Relaxed structures from a DFT study of the Σ49 (9-14)[11-2] symmetric tilt grain boundary in fcc Ir

They can include metastable forms and reference structures, such as a clean host or a free molecule. Learned potentials proposed many of the starting structures, and made any amorphous part.

One form of the boundary (Ir130), relaxed in r2SCAN:
130
Lattice="4.7091 0 0 -1.5697 15.5393 0 0 0 26.0933" pbc="T T T"
Ir 0.724 0.881 0.189
Ir 1.515 6.897 0.378
Ir 2.3 12.908 0.545
Ir -0.043 3.412 0.788
Ir 0.746 9.422 0.924
Ir 1.517 15.455 1.104
Ir 3.863 5.943 1.388
Ir -0.066 11.944 1.511
Ir 2.298 2.464 1.754
Ir 3.09 8.479 1.943
Ir -0.843 14.524 2.117
Ir 1.526 5.014 2.32
Ir 2.328 10.972 2.463
Ir -0.049 1.493 2.718
Ir 0.75 7.555 2.885
Ir 1.518 13.58 3.004
Ir 3.864 4.051 3.338
Ir -0.052 10.002 3.471
Ir 2.328 0.538 3.63
Ir 3.081 6.608 3.944
Ir -0.864 12.614 4.036
Ir 1.517 3.13 4.305
Ir 2.258 9.053 4.545
Ir 3.001 15.061 4.648
Ir 0.679 5.715 4.719
Ir 1.423 11.703 4.738
Ir 3.839 2.133 5.168
Ir 3.127 4.651 5.904
Ir -0.785 10.641 5.911
Ir 1.472 1.1 5.958
Ir 0.769 14.042 6.106
Ir 0 8.003 6.227
Ir 0.812 5.484 7.138
Ir 1.611 11.537 7.089
Ir 3.138 14.919 7.231
Ir 2.386 8.932 7.289
Ir 1.639 2.985 7.601
Ir -0.74 12.475 7.826
Ir 3.181 6.438 7.899
Ir 2.414 0.376 8.198
Ir 0.037 9.875 8.339
Ir 3.992 3.863 8.493
Ir 1.616 13.426 8.832
Ir 0.848 7.393 8.924
Ir 0.034 1.348 9.113
Ir 2.431 10.828 9.418
Ir 1.648 4.846 9.543
Ir -0.728 14.368 9.771
Ir 3.203 8.339 9.902
Ir 2.419 2.309 10.076
Ir 0.052 11.785 10.344
Ir 3.975 5.795 10.471
Ir 1.627 15.311 10.723
Ir 0.848 9.261 10.9
Ir 0.07 3.243 11.053
Ir 2.419 12.766 11.288
Ir 1.621 6.754 11.451
Ir 0.835 0.726 11.664
Ir 3.21 10.219 11.93
Ir 2.418 4.202 12.046
Ir 0.065 13.699 12.282
Ir -0.732 7.685 12.432
Ir 3.193 1.688 12.632
Ir 0.838 11.188 12.85
Ir 0.047 5.168 12.976
Ir 2.415 14.658 13.236
Ir 1.624 8.642 13.424
Ir 0.84 2.631 13.591
Ir 3.182 12.128 13.835
Ir 2.393 6.117 13.971
Ir 1.623 0.084 14.15
Ir -0.724 9.596 14.435
Ir 3.206 3.596 14.558
Ir 0.841 13.075 14.801
Ir 0.049 7.061 14.989
Ir 3.983 1.015 15.163
Ir 1.614 10.525 15.367
Ir 0.812 4.567 15.51
Ir 3.188 14.046 15.764
Ir 2.389 7.985 15.931
Ir 1.622 1.959 16.05
Ir -0.724 11.488 16.385
Ir 3.191 5.537 16.517
Ir 0.811 15.001 16.677
Ir 0.058 8.932 16.991
Ir 4.003 2.926 17.083
Ir 1.622 12.409 17.352
Ir 0.882 6.486 17.592
Ir 0.139 0.478 17.695
Ir 1.716 3.836 17.784
Ir 2.461 9.824 17.766
Ir -0.7 13.406 18.214
Ir 3.924 4.898 18.958
Ir 0.013 10.888 18.95
Ir 1.667 14.439 19.004
Ir 2.371 1.497 19.153
Ir 3.139 7.536 19.273
Ir 1.529 4.002 20.136
Ir 2.327 10.055 20.184
Ir 0.001 0.621 20.278
Ir 0.753 6.607 20.335
Ir 1.5 12.554 20.647
Ir 3.88 3.064 20.872
Ir -0.041 9.102 20.945
Ir 0.726 15.164 21.244
Ir 3.102 5.665 21.385
Ir -0.852 11.676 21.54
Ir 1.523 2.113 21.879
Ir 2.291 8.147 21.971
Ir 3.105 14.191 22.16
Ir 0.709 4.711 22.465
Ir 1.491 10.694 22.589
Ir 3.867 1.171 22.818
Ir -0.064 7.2 22.948
Ir 0.721 13.23 23.123
Ir 3.087 3.755 23.391
Ir -0.835 9.744 23.517
Ir 1.513 0.229 23.769
Ir 2.292 6.278 23.946
Ir 3.069 12.297 24.1
Ir 0.72 2.774 24.335
Ir 1.518 8.786 24.498
Ir 2.305 14.814 24.711
Ir -0.071 5.321 24.977
Ir 0.721 11.337 25.092
Ir 3.075 1.841 25.329
Ir 3.872 7.854 25.479
Ir -0.054 13.852 25.679
Ir 2.302 4.351 25.896
Ir 3.092 10.371 26.023

One form of the boundary (Ir130), relaxed in r2SCAN:
130
Lattice="4.7091 0 0 -1.5697 15.5393 0 0 0 26.1349" pbc="T T T"
Ir -1.227 13.408 0.035
Ir 1.127 3.869 0.193
Ir 1.92 9.926 0.389
Ir 4.273 0.382 0.606
Ir 0.358 6.419 0.766
Ir 1.142 12.452 0.968
Ir 3.499 2.896 1.136
Ir -0.441 8.964 1.37
Ir 0.335 14.967 1.579
Ir 2.703 5.476 1.731
Ir 3.499 11.513 1.988
Ir 1.15 1.971 2.131
Ir 1.932 8.031 2.281
Ir 2.707 14.011 2.582
Ir 0.353 4.505 2.689
Ir 1.148 10.572 2.884
Ir 3.482 1.005 3.136
Ir -0.446 7.065 3.293
Ir 0.377 13.059 3.527
Ir 2.733 3.559 3.615
Ir 3.482 9.613 3.923
Ir 1.146 0.08 4.147
Ir 1.92 6.154 4.249
Ir 0.3 2.579 4.588
Ir 2.634 12.052 4.566
Ir 1.081 8.707 4.668
Ir 1.9 14.665 5.03
Ir -0.468 5.169 5.138
Ir 3.514 7.661 5.846
Ir 1.862 4.162 5.91
Ir -0.464 13.655 5.888
Ir 2.727 1.573 5.956
Ir 0.375 11.029 6.081
Ir 0.395 2.401 7.141
Ir 1.191 8.498 7.067
Ir 2.74 11.93 7.184
Ir 2.019 6.034 7.517
Ir -0.351 15.483 7.642
Ir 3.562 9.471 7.803
Ir 2.807 3.372 8.09
Ir 0.43 12.923 8.17
Ir -0.341 6.895 8.41
Ir 3.574 0.821 8.551
Ir 1.22 10.42 8.815
Ir 0.423 4.35 9.007
Ir 2.762 13.866 9.132
Ir 2.032 7.862 9.461
Ir 1.234 1.811 9.608
Ir -1.134 11.369 9.76
Ir 2.803 5.323 9.967
Ir 0.432 14.807 10.127
Ir -0.348 8.809 10.369
Ir 3.579 2.755 10.578
Ir 1.22 12.3 10.728
Ir 0.453 6.246 10.942
Ir 4.373 0.228 11.095
Ir 2.016 9.798 11.317
Ir 1.219 3.715 11.533
Ir -1.138 13.257 11.693
Ir 2.806 7.205 11.942
Ir 2.016 1.17 12.115
Ir -0.34 10.703 12.295
Ir 3.576 4.657 12.475
Ir 1.217 14.211 12.678
Ir 0.435 8.179 12.853
Ir 4.366 2.131 13.102
Ir 2.012 11.671 13.261
Ir 1.219 5.613 13.456
Ir -1.133 15.157 13.673
Ir 2.781 9.12 13.833
Ir 1.997 3.088 14.036
Ir -0.36 12.643 14.204
Ir 3.581 6.575 14.437
Ir 2.804 0.572 14.647
Ir 0.436 10.063 14.798
Ir -0.359 4.027 15.055
Ir 1.989 13.568 15.198
Ir 1.207 7.508 15.348
Ir 0.433 1.528 15.649
Ir 2.787 11.034 15.756
Ir 1.992 4.968 15.952
Ir -0.343 14.534 16.203
Ir 3.585 8.475 16.361
Ir 2.763 2.481 16.594
Ir 0.406 11.981 16.682
Ir -0.342 5.927 16.99
Ir 1.993 15.459 17.215
Ir 1.22 9.386 17.316
Ir 0.505 3.488 17.634
Ir 2.058 6.833 17.736
Ir 2.84 12.96 17.656
Ir 1.24 0.875 18.097
Ir 3.608 10.371 18.205
Ir -0.374 7.878 18.914
Ir 3.603 1.885 18.956
Ir 1.277 11.377 18.978
Ir 0.412 13.966 19.024
Ir 2.765 4.51 19.149
Ir 1.948 7.042 20.134
Ir 2.744 13.138 20.208
Ir 0.4 3.61 20.252
Ir 1.121 9.505 20.584
Ir 3.491 0.056 20.709
Ir -0.423 6.069 20.871
Ir 2.71 2.616 21.237
Ir 0.333 12.167 21.158
Ir 3.48 8.644 21.477
Ir -0.434 14.718 21.618
Ir 1.919 5.119 21.883
Ir 2.716 11.189 22.074
Ir 0.377 1.674 22.199
Ir 1.108 7.678 22.528
Ir 1.906 13.728 22.676
Ir 4.273 4.171 22.827
Ir 0.336 10.216 23.035
Ir 2.708 0.732 23.194
Ir 3.488 6.73 23.437
Ir -0.44 12.785 23.645
Ir 1.92 3.24 23.796
Ir 2.686 9.293 24.009
Ir -1.233 15.312 24.162
Ir 1.123 5.741 24.385
Ir 1.921 11.824 24.601
Ir 4.278 2.282 24.76
Ir 0.333 8.335 25.009
Ir 1.124 14.37 25.182
Ir 3.48 4.836 25.363
Ir -0.436 10.883 25.543
Ir 1.923 1.329 25.745
Ir 2.704 7.36 25.921

One form of the boundary (Ir130), relaxed in r2SCAN:
130
Lattice="4.7091 0 0 -1.5697 15.5393 0 0 0 26.1139" pbc="T T T"
Ir -1.302 13.428 0.043
Ir 1.052 3.892 0.18
Ir 1.843 9.944 0.399
Ir 4.205 0.409 0.627
Ir 0.283 6.455 0.755
Ir 1.066 12.479 0.999
Ir 3.427 2.906 1.106
Ir -0.518 8.992 1.377
Ir 0.264 14.997 1.591
Ir 2.62 5.517 1.716
Ir 3.415 11.531 2.004
Ir 1.051 1.996 2.142
Ir 1.866 8.033 2.304
Ir 2.642 14.033 2.589
Ir 0.249 4.551 2.686
Ir 1.075 10.583 2.906
Ir 3.405 1.047 3.151
Ir -0.527 7.016 3.33
Ir 2.63 3.621 3.496
Ir 0.308 13.099 3.528
Ir 3.41 9.605 3.938
Ir 1.081 0.166 4.192
Ir 1.812 6.106 4.266
Ir 0.144 2.719 4.597
Ir 2.555 12.078 4.569
Ir 0.984 8.68 4.652
Ir 1.845 14.664 5.021
Ir 2.027 4.043 5.822
Ir 3.545 7.56 5.835
Ir -0.504 13.66 5.895
Ir 2.857 1.469 6.044
Ir 0.427 11.009 6.097
Ir -0.274 5.012 6.476
Ir 1.295 8.501 7.033
Ir 0.523 2.36 7.1
Ir 2.795 11.896 7.181
Ir 2.097 6.002 7.466
Ir -0.259 15.443 7.668
Ir 3.634 9.447 7.788
Ir 2.913 3.346 8.07
Ir 0.493 12.896 8.156
Ir -0.286 6.908 8.406
Ir 3.674 0.8 8.561
Ir 1.284 10.395 8.806
Ir 0.523 4.327 9.009
Ir 2.832 13.839 9.128
Ir 2.091 7.83 9.444
Ir 1.328 1.798 9.605
Ir -1.056 11.334 9.751
Ir 2.882 5.302 9.964
Ir 0.508 14.792 10.127
Ir -0.279 8.774 10.353
Ir 3.659 2.743 10.576
Ir 1.294 12.27 10.734
Ir 0.526 6.22 10.931
Ir 4.446 0.205 11.11
Ir 2.087 9.762 11.293
Ir 1.294 3.702 11.525
Ir -1.067 13.236 11.666
Ir 2.882 7.176 11.935
Ir 2.096 1.161 12.115
Ir -0.272 10.682 12.293
Ir 3.648 4.644 12.494
Ir 1.293 14.197 12.674
Ir 0.512 8.151 12.843
Ir 4.442 2.112 13.1
Ir 2.087 11.648 13.237
Ir 1.297 5.595 13.456
Ir -1.065 15.13 13.684
Ir 2.856 9.084 13.812
Ir 2.073 3.06 14.056
Ir -0.287 12.633 14.163
Ir 3.657 6.548 14.434
Ir 2.876 0.543 14.648
Ir 0.52 10.022 14.773
Ir -0.276 4.008 15.06
Ir 2.088 13.543 15.199
Ir 1.274 7.506 15.361
Ir 0.497 1.506 15.646
Ir 2.89 10.989 15.743
Ir 2.065 4.957 15.963
Ir -0.266 14.492 16.208
Ir 3.666 8.524 16.387
Ir 2.832 2.441 16.585
Ir 0.509 11.918 16.552
Ir -0.27 5.935 16.995
Ir 2.058 15.373 17.249
Ir 1.327 9.433 17.323
Ir 0.584 3.462 17.626
Ir 2.155 6.859 17.709
Ir 2.995 12.82 17.654
Ir 1.294 0.875 18.078
Ir -0.406 7.979 18.892
Ir 1.113 11.496 18.879
Ir 3.643 1.879 18.952
Ir 0.282 14.07 19.101
Ir 2.713 4.53 19.154
Ir 3.413 10.527 19.533
Ir 1.845 7.038 20.09
Ir 0.344 3.644 20.238
Ir 2.617 13.179 20.157
Ir 1.042 9.537 20.523
Ir 3.398 0.097 20.724
Ir -0.494 6.093 20.845
Ir 0.226 12.193 21.127
Ir 2.646 2.643 21.213
Ir 3.425 8.631 21.463
Ir -0.535 14.74 21.617
Ir 1.856 5.145 21.863
Ir 2.616 11.212 22.066
Ir 0.307 1.7 22.185
Ir 1.048 7.709 22.501
Ir 1.812 13.741 22.662
Ir 4.195 4.205 22.808
Ir 0.258 10.237 23.021
Ir 2.631 0.747 23.183
Ir 3.418 6.765 23.41
Ir -0.52 12.796 23.633
Ir 1.846 3.269 23.79
Ir 2.614 9.319 23.988
Ir -1.306 15.334 24.166
Ir 1.053 5.777 24.35
Ir 1.845 11.837 24.581
Ir 4.206 2.303 24.723
Ir 0.258 8.363 24.992
Ir 1.043 14.378 25.172
Ir 3.411 4.857 25.35
Ir -0.508 10.895 25.551
Ir 1.846 1.342 25.731
Ir 2.627 7.388 25.9

The cleaved cell (Ir130), relaxed in r2SCAN:
130
Lattice="4.7091 0 0 -1.5697 15.5393 0 0 0 39.0933" pbc="T T F"
Ir -0.804 10.56 6.568
Ir -0.003 8.064 7.097
Ir 1.567 11.46 7.36
Ir 0.763 5.551 7.647
Ir 2.348 8.932 7.762
Ir 3.132 15.009 7.823
Ir 1.568 3.014 8.192
Ir -0.769 12.544 8.215
Ir 3.146 6.434 8.366
Ir 2.369 0.462 8.672
Ir 3.947 3.905 8.948
Ir 0.06 9.962 8.903
Ir 1.571 13.433 9.167
Ir -0.001 1.408 9.519
Ir 0.862 7.415 9.48
Ir 2.412 10.9 9.846
Ir 1.63 4.895 10.014
Ir -0.737 14.38 10.182
Ir 3.19 8.369 10.397
Ir 2.399 2.337 10.578
Ir 0.043 11.843 10.777
Ir 3.951 5.829 10.964
Ir 1.608 15.334 11.16
Ir 0.838 9.316 11.362
Ir 0.04 3.288 11.547
Ir 2.397 12.808 11.731
Ir 1.603 6.78 11.95
Ir 0.802 0.756 12.105
Ir 3.178 10.258 12.349
Ir 2.391 4.242 12.503
Ir 0.034 13.749 12.7
Ir -0.75 7.726 12.905
Ir 3.166 1.718 13.085
Ir 0.808 11.232 13.298
Ir 0.023 5.213 13.465
Ir 2.38 14.704 13.659
Ir 1.602 8.68 13.916
Ir 0.807 2.675 14.051
Ir 3.163 12.185 14.263
Ir 2.379 6.165 14.486
Ir 1.592 0.121 14.605
Ir -0.756 9.639 14.878
Ir 3.173 3.63 15.031
Ir 0.817 13.12 15.252
Ir 0.026 7.102 15.452
Ir 3.951 1.05 15.612
Ir 1.581 10.578 15.799
Ir 0.792 4.591 15.966
Ir 3.162 14.089 16.21
Ir 2.373 8.039 16.443
Ir 1.592 1.989 16.505
Ir -0.755 11.537 16.809
Ir 3.184 5.576 17.025
Ir 0.79 15.048 17.135
Ir 3.981 2.952 17.54
Ir 0.032 8.995 17.472
Ir 1.592 12.446 17.784
Ir 0.094 0.5 18.148
Ir 0.831 6.504 18.067
Ir 2.411 9.934 18.221
Ir 1.685 3.846 18.257
Ir -0.725 13.427 18.666
Ir 3.265 7.476 19.193
Ir 3.952 4.853 19.441
Ir 0.024 10.917 19.431
Ir 1.65 14.424 19.456
Ir 2.395 1.478 19.596
Ir 1.578 3.973 20.611
Ir 2.388 9.977 20.642
Ir 0.028 0.575 20.733
Ir 0.777 6.58 20.804
Ir 1.535 12.514 21.104
Ir 3.917 3.018 21.332
Ir -0.005 9.052 21.397
Ir 0.752 15.111 21.707
Ir 3.109 5.638 21.876
Ir -0.825 11.637 21.994
Ir 1.553 2.066 22.327
Ir 2.3 8.115 22.469
Ir 3.133 14.154 22.615
Ir 0.727 4.697 22.91
Ir 1.508 10.65 23.042
Ir 3.894 1.131 23.273
Ir -0.04 7.177 23.398
Ir 0.741 13.191 23.59
Ir 3.114 3.717 23.849
Ir -0.819 9.708 23.985
Ir 1.536 0.19 24.235
Ir 2.315 6.252 24.421
Ir 3.089 12.252 24.542
Ir 0.748 2.733 24.777
Ir 1.526 8.763 24.992
Ir 2.325 14.777 25.161
Ir -0.046 5.288 25.428
Ir 0.747 11.307 25.558
Ir 3.103 1.808 25.77
Ir 3.888 7.83 25.951
Ir -0.035 13.812 26.144
Ir 2.317 4.326 26.352
Ir 3.111 10.352 26.514
Ir 0.75 0.829 26.737
Ir 1.534 6.863 26.941
Ir 2.323 12.874 27.1
Ir -0.017 3.378 27.334
Ir 0.759 9.38 27.5
Ir 1.542 15.399 27.68
Ir 3.892 5.917 27.928
Ir -0.032 11.922 28.07
Ir 2.331 2.408 28.282
Ir 3.13 8.442 28.477
Ir -0.809 14.476 28.667
Ir 1.559 4.961 28.847
Ir 2.353 10.987 29.021
Ir -0.014 1.457 29.217
Ir 0.737 7.502 29.504
Ir 1.577 13.516 29.575
Ir 3.901 3.991 29.823
Ir -0.038 10.017 30.096
Ir 2.356 0.528 30.165
Ir 3.097 6.619 30.488
Ir -0.839 12.526 30.668
Ir 1.506 3.061 30.856
Ir 2.291 9.121 30.857
Ir 0.727 5.542 31.318
Ir 3.059 15.045 31.282
Ir 1.485 11.65 31.397
Ir 3.878 2.083 31.719
Ir 0.702 14.158 31.959
Ir 3.071 4.641 32.15
Ir 1.493 1.095 32.526

The cleaved cell (Ir130), relaxed in r2SCAN under constraints:
130
Lattice="4.7091 0 0 -1.5697 15.5393 0 0 0 39.0933" pbc="T T F"
Ir -0.773 10.528 6.565
Ir 0.024 8.029 7.087
Ir 1.601 11.429 7.364
Ir 0.789 5.509 7.635
Ir 2.376 8.896 7.757
Ir 3.165 14.961 7.829
Ir 1.595 2.965 8.185
Ir -0.735 12.502 8.227
Ir 3.173 6.395 8.352
Ir 2.398 0.413 8.677
Ir 3.975 3.859 8.938
Ir 0.091 9.926 8.898
Ir 1.603 13.392 9.182
Ir 0.029 1.363 9.523
Ir 0.891 7.377 9.465
Ir 2.442 10.863 9.849
Ir 1.658 4.853 9.999
Ir -0.707 14.338 10.196
Ir 3.219 8.33 10.387
Ir 2.426 2.29 10.572
Ir 0.073 11.802 10.788
Ir 3.977 5.788 10.944
Ir 1.641 15.291 11.171
Ir 0.867 9.276 11.358
Ir 0.066 3.241 11.536
Ir 2.427 12.768 11.746
Ir 1.627 6.738 11.927
Ir 0.832 0.713 12.113
Ir 3.208 10.219 12.352
Ir 2.417 4.197 12.486
Ir 0.064 13.707 12.716
Ir -0.727 7.687 12.895
Ir 3.193 1.688 13.091
Ir 0.838 11.188 13.309
Ir 0.047 5.168 13.435
Ir 2.415 14.658 13.695
Ir 1.624 8.642 13.883
Ir 0.84 2.631 14.05
Ir 3.182 12.128 14.293
Ir 2.393 6.117 14.43
Ir 1.623 0.084 14.609
Ir -0.724 9.596 14.894
Ir 3.206 3.596 15.016
Ir 0.841 13.075 15.26
Ir 0.049 7.061 15.448
Ir 3.983 1.015 15.622
Ir 1.614 10.525 15.826
Ir 0.812 4.567 15.969
Ir 3.188 14.046 16.223
Ir 2.389 7.985 16.39
Ir 1.622 1.959 16.509
Ir -0.724 11.488 16.844
Ir 3.191 5.537 16.976
Ir 0.811 15.001 17.136
Ir 0.058 8.932 17.45
Ir 4.003 2.926 17.542
Ir 1.622 12.409 17.81
Ir 0.882 6.486 18.051
Ir 0.139 0.478 18.154
Ir 1.716 3.836 18.243
Ir 2.461 9.824 18.225
Ir -0.7 13.406 18.673
Ir 3.924 4.898 19.417
Ir 0.013 10.888 19.409
Ir 1.667 14.439 19.463
Ir 2.371 1.497 19.612
Ir 3.139 7.536 19.732
Ir 1.529 4.002 20.595
Ir 2.327 10.055 20.643
Ir 0.001 0.621 20.737
Ir 0.753 6.607 20.794
Ir 1.5 12.554 21.106
Ir 3.88 3.064 21.331
Ir -0.041 9.102 21.404
Ir 0.726 15.164 21.703
Ir 3.102 5.665 21.844
Ir -0.852 11.676 21.999
Ir 1.523 2.113 22.338
Ir 2.291 8.147 22.43
Ir 3.105 14.191 22.618
Ir 0.709 4.711 22.924
Ir 1.491 10.694 23.048
Ir 3.867 1.171 23.276
Ir -0.064 7.2 23.407
Ir 0.721 13.23 23.582
Ir 3.087 3.755 23.85
Ir -0.835 9.744 23.976
Ir 1.513 0.229 24.228
Ir 2.292 6.278 24.405
Ir 3.069 12.297 24.559
Ir 0.72 2.774 24.794
Ir 1.518 8.786 24.957
Ir 2.305 14.814 25.17
Ir -0.071 5.321 25.436
Ir 0.721 11.337 25.551
Ir 3.075 1.841 25.788
Ir 3.872 7.854 25.937
Ir -0.057 13.848 26.146
Ir 2.294 4.362 26.355
Ir 3.089 10.38 26.505
Ir 0.725 0.862 26.741
Ir 1.516 6.9 26.931
Ir 2.3 12.904 27.098
Ir -0.041 3.411 27.339
Ir 0.737 9.412 27.492
Ir 1.517 15.432 27.682
Ir 3.871 5.952 27.929
Ir -0.053 11.954 28.068
Ir 2.307 2.441 28.289
Ir 3.108 8.476 28.467
Ir -0.833 14.506 28.673
Ir 1.537 4.995 28.849
Ir 2.331 11.019 29.014
Ir -0.036 1.49 29.224
Ir 0.716 7.535 29.497
Ir 1.554 13.548 29.576
Ir 3.88 4.026 29.825
Ir -0.06 10.051 30.084
Ir 2.333 0.559 30.17
Ir 3.078 6.656 30.487
Ir -0.863 12.553 30.669
Ir 1.483 3.096 30.862
Ir 2.269 9.155 30.852
Ir 0.707 5.578 31.319
Ir 3.036 15.076 31.283
Ir 1.462 11.677 31.395
Ir 3.855 2.116 31.721
Ir 0.677 14.188 31.96
Ir 3.048 4.678 32.151
Ir 1.47 1.126 32.528

The cleaved cell (Ir130), relaxed in r2SCAN under constraints:
130
Lattice="4.7091 0 0 -1.5697 15.5393 0 0 0 39.0933" pbc="T T F"
Ir 1.592 0.99 7.025
Ir -0.775 10.527 7.215
Ir 3.156 4.502 7.353
Ir 0.811 14.055 7.55
Ir 0.038 8.046 7.738
Ir 3.967 1.97 7.823
Ir 1.61 11.511 8.025
Ir 0.815 5.5 8.207
Ir 3.174 14.942 8.306
Ir 2.403 8.914 8.498
Ir 1.594 2.952 8.713
Ir -0.745 12.463 8.922
Ir 3.171 6.434 9.063
Ir 2.444 0.394 9.371
Ir 0.093 9.93 9.557
Ir 3.993 3.889 9.707
Ir 1.65 13.381 9.949
Ir 0.872 7.368 10.132
Ir 0.076 1.345 10.33
Ir 2.426 10.869 10.54
Ir 1.636 4.838 10.698
Ir -0.718 14.349 10.902
Ir 3.214 8.331 11.081
Ir 2.417 2.296 11.261
Ir 0.055 11.799 11.486
Ir 3.969 5.78 11.64
Ir 1.628 15.29 11.858
Ir 0.849 9.264 12.061
Ir 0.06 3.246 12.225
Ir 2.412 12.761 12.451
Ir 1.62 6.753 12.623
Ir 0.832 0.721 12.822
Ir 3.201 10.233 13.058
Ir 2.409 4.211 13.203
Ir 0.059 13.711 13.425
Ir -0.734 7.7 13.602
Ir 3.193 1.688 13.795
Ir 0.838 11.188 14.012
Ir 0.047 5.168 14.139
Ir 2.415 14.658 14.399
Ir 1.624 8.642 14.587
Ir 0.84 2.631 14.754
Ir 3.182 12.128 14.997
Ir 2.393 6.117 15.134
Ir 1.623 0.084 15.313
Ir -0.724 9.596 15.598
Ir 3.206 3.596 15.72
Ir 0.841 13.075 15.964
Ir 0.049 7.061 16.152
Ir 3.983 1.015 16.326
Ir 1.614 10.525 16.53
Ir 0.812 4.567 16.673
Ir 3.188 14.046 16.927
Ir 2.389 7.985 17.094
Ir 1.622 1.959 17.213
Ir -0.724 11.488 17.548
Ir 3.191 5.537 17.68
Ir 0.811 15.001 17.84
Ir 4.003 2.926 18.245
Ir 0.058 8.932 18.154
Ir 1.622 12.409 18.514
Ir 0.882 6.486 18.755
Ir 0.139 0.478 18.857
Ir 1.716 3.836 18.947
Ir 2.461 9.824 18.929
Ir -0.7 13.406 19.377
Ir 3.924 4.898 20.12
Ir 0.013 10.888 20.113
Ir 1.667 14.439 20.167
Ir 2.371 1.497 20.316
Ir 3.139 7.536 20.436
Ir 1.529 4.002 21.298
Ir 2.327 10.055 21.347
Ir 0.001 0.621 21.441
Ir 0.753 6.607 21.498
Ir 1.5 12.554 21.81
Ir 3.88 3.064 22.035
Ir -0.041 9.102 22.108
Ir 0.726 15.164 22.407
Ir 3.102 5.665 22.548
Ir -0.852 11.676 22.703
Ir 1.523 2.113 23.042
Ir 2.291 8.147 23.134
Ir 3.105 14.191 23.322
Ir 0.709 4.711 23.628
Ir 1.491 10.694 23.752
Ir 3.867 1.171 23.98
Ir -0.064 7.2 24.111
Ir 0.721 13.23 24.285
Ir 3.087 3.755 24.554
Ir -0.835 9.744 24.68
Ir 1.513 0.229 24.932
Ir 2.292 6.278 25.109
Ir 3.069 12.297 25.263
Ir 0.72 2.774 25.498
Ir 1.518 8.786 25.661
Ir 2.305 14.814 25.874
Ir -0.071 5.321 26.14
Ir 0.721 11.337 26.255
Ir 3.075 1.841 26.491
Ir 3.872 7.854 26.641
Ir -0.055 13.846 26.851
Ir 2.301 4.345 27.075
Ir 3.092 10.366 27.215
Ir 0.719 0.858 27.45
Ir 1.515 6.89 27.633
Ir 2.308 12.911 27.813
Ir -0.04 3.41 28.037
Ir 0.749 9.434 28.19
Ir 1.527 15.446 28.364
Ir 3.877 5.965 28.601
Ir -0.032 11.959 28.751
Ir 2.322 2.437 28.98
Ir 3.112 8.475 29.154
Ir -0.827 14.495 29.371
Ir 1.545 5.012 29.561
Ir 2.338 11.013 29.712
Ir -0.081 1.502 30.035
Ir 0.715 7.547 30.191
Ir 1.482 13.565 30.363
Ir 3.853 3.984 30.623
Ir -0.069 10.035 30.778
Ir 2.275 0.563 30.874
Ir 3.069 6.607 31.095
Ir -0.851 12.588 31.259
Ir 1.488 3.116 31.368
Ir 2.273 9.149 31.552
Ir 3.049 15.099 31.735
Ir 0.677 5.609 31.9
Ir 1.489 11.619 32.068
